Relaxed structures: β-Al1.25Ga0.75O3/β-Al1.25In0.25Ga0.5O3 on β-Al0.5Ga1.5O3(010)

Each layer is strained to the substrate's lattice, and an alloy is one ordered cell. In a superlattice, the layers' middles were held while the interfaces relaxed.

A superlattice of the two layers (Al36Ga17In3O84), relaxed in r2SCAN:
140
Lattice="5.761 0 0 -2.9107 11.788 0 0 0 20.7375" pbc="T T T"
Al 2.923 3.967 0.043
Al 1.359 1.818 1.433
Ga -0.024 4.83 1.445
Ga 2.865 6.967 1.443
O 1.28 7.999 1.436
Al 1.471 9.96 1.435
O -1.412 11.737 1.376
O 4.258 0.06 1.452
O 1.56 3.788 1.455
O 4.108 3.971 1.484
O -1.269 7.841 1.451
Al 4.323 1.058 2.915
O 0.168 1.843 2.904
O 2.767 2.023 2.911
Al 2.93 3.98 2.931
O 0.043 5.918 2.918
O 2.8 5.869 2.913
Al -0.076 7.795 2.918
O 0.122 9.74 2.921
O 2.635 9.903 2.914
Ga -1.483 10.721 2.899
O 1.505 0.008 4.384
O 4.271 0.066 4.384
Al 1.359 1.862 4.384
O 1.571 3.796 4.384
O 4.116 3.957 4.384
Ga -0.018 4.812 4.384
Ga 2.873 6.969 4.384
O -1.26 7.835 4.384
O 1.278 7.976 4.384
Al 1.465 9.951 4.384
Al 4.323 1.069 5.846
O 0.158 1.871 5.846
O 2.77 2.034 5.846
Al 2.937 3.983 5.846
O 0.044 5.914 5.846
O 2.811 5.863 5.846
Al -0.07 7.785 5.846
O 0.125 9.74 5.846
O 2.638 9.891 5.846
Ga -1.483 10.71 5.846
O 4.269 0.059 7.303
Al 1.358 1.836 7.317
O 1.567 3.793 7.302
O 4.117 3.966 7.277
Ga -0.019 4.826 7.315
Ga 2.871 6.967 7.313
O -1.265 7.841 7.307
O 1.28 7.982 7.308
Al 1.466 9.954 7.31
O -1.404 11.775 7.324
Al 2.93 3.967 8.71
Al 4.313 1.041 8.777
O 0.164 1.791 8.779
O 2.764 2.001 8.767
O 2.813 5.884 8.804
O 0.067 5.964 8.755
Al -0.067 7.823 8.765
O 0.125 9.748 8.765
O 2.631 9.881 8.786
Ga -1.491 10.699 8.8
O 4.229 3.927 10.032
O 1.507 3.747 10.114
O 4.254 0.039 10.24
Ga 0.017 4.873 10.214
Ga 2.882 7.064 10.225
O -1.237 7.881 10.242
Al 1.316 1.775 10.26
O 1.272 8.023 10.26
Al 1.465 9.96 10.267
O -1.438 11.704 10.324
Al 4.293 0.976 11.741
O 0.125 1.77 11.74
O 2.701 1.846 11.743
In 2.967 4.005 11.679
O 0.062 5.953 11.716
Al -0.062 7.851 11.725
O 0.083 9.785 11.723
O 2.662 9.918 11.747
O 2.83 6.098 11.771
Al -1.495 10.692 11.762
O 4.247 0.021 13.23
Al 1.285 1.721 13.241
O 1.442 3.702 13.217
O 4.345 3.883 13.215
Ga 0.051 4.93 13.24
Ga 2.9 7.17 13.241
O -1.203 7.927 13.232
O 1.267 8.068 13.234
Al 1.471 9.969 13.236
O -1.46 11.635 13.246
Al 4.281 0.955 14.733
O 0.13 1.697 14.733
O 2.689 1.815 14.733
In 2.939 3.992 14.733
O 0.098 6.009 14.733
O 2.849 6.117 14.733
Al -0.052 7.89 14.733
O 0.088 9.798 14.733
O 2.66 9.91 14.733
Al -1.498 10.688 14.733
O 4.244 0.018 16.234
Al 1.277 1.695 16.234
O 1.424 3.698 16.234
O 4.349 3.891 16.234
Ga 0.045 4.946 16.234
Ga 2.902 7.167 16.234
O -1.205 7.931 16.234
O 1.273 8.072 16.234
Al 1.474 9.973 16.234
O -1.462 11.618 16.234
Al 4.291 0.961 17.735
O 0.129 1.743 17.743
O 2.696 1.831 17.735
O 2.827 6.094 17.707
O 2.656 9.928 17.734
Al -1.497 10.693 17.735
In 2.96 3.993 17.785
O 0.061 5.958 17.766
Al -0.066 7.86 17.752
O 0.081 9.786 17.755
O 4.245 0.041 19.243
Al 1.315 1.755 19.231
O -1.242 7.88 19.239
O 1.273 8.036 19.235
Al 1.471 9.966 19.229
O -1.443 11.663 19.214
Ga 0.012 4.874 19.273
Ga 2.878 7.057 19.258
O 1.502 3.742 19.361
O 4.217 3.933 19.444
Al 4.309 1.039 20.711
O 0.16 1.788 20.707
O 2.76 1.999 20.719
O 2.806 5.886 20.686
O 0.061 5.967 20.735
Al -0.076 7.834 20.725
O 0.077 9.774 20.724
O 2.666 9.931 20.704
Al -1.491 10.704 20.69
